Relaxed structures from a DFT study of gaseous MoF(NH2); name: amidofluoromolybdenum

They can include metastable forms and fragments. An ion may have rearranged or come apart. Learned potentials proposed many of the starting structures.

The neutral form of MoF(NH2) (1 F, 2 H, 1 Mo and 1 N atoms, quintet), relaxed in ωB97X-D3(BJ):
5
pbc="F F F"
Mo -0.214 0.046 -1.121
F -0.504 -1.479 -2.228
N 0.165 0.492 0.73
H 1.083 0.429 1.154
H -0.531 0.512 1.466

The cation of MoF(NH2) (1 F, 2 H, 1 Mo and 1 N atoms, charge +1, quartet), relaxed in ωB97X-D3(BJ):
5
pbc="F F F"
Mo 0.111 0.281 -1.129
F -0.89 -0.806 -2.177
N 0.218 0.17 0.716
H 0.793 0.838 1.237
H -0.231 -0.484 1.353

The anion of MoF(NH2) (1 F, 2 H, 1 Mo and 1 N atoms, charge -1, quartet), relaxed in ωB97X-D3(BJ):
5
pbc="F F F"
Mo -0.214 -0.192 -1.033
F -0.544 -1.53 -2.428
N 0.175 0.506 0.775
H 1.099 0.582 1.18
H -0.515 0.634 1.505
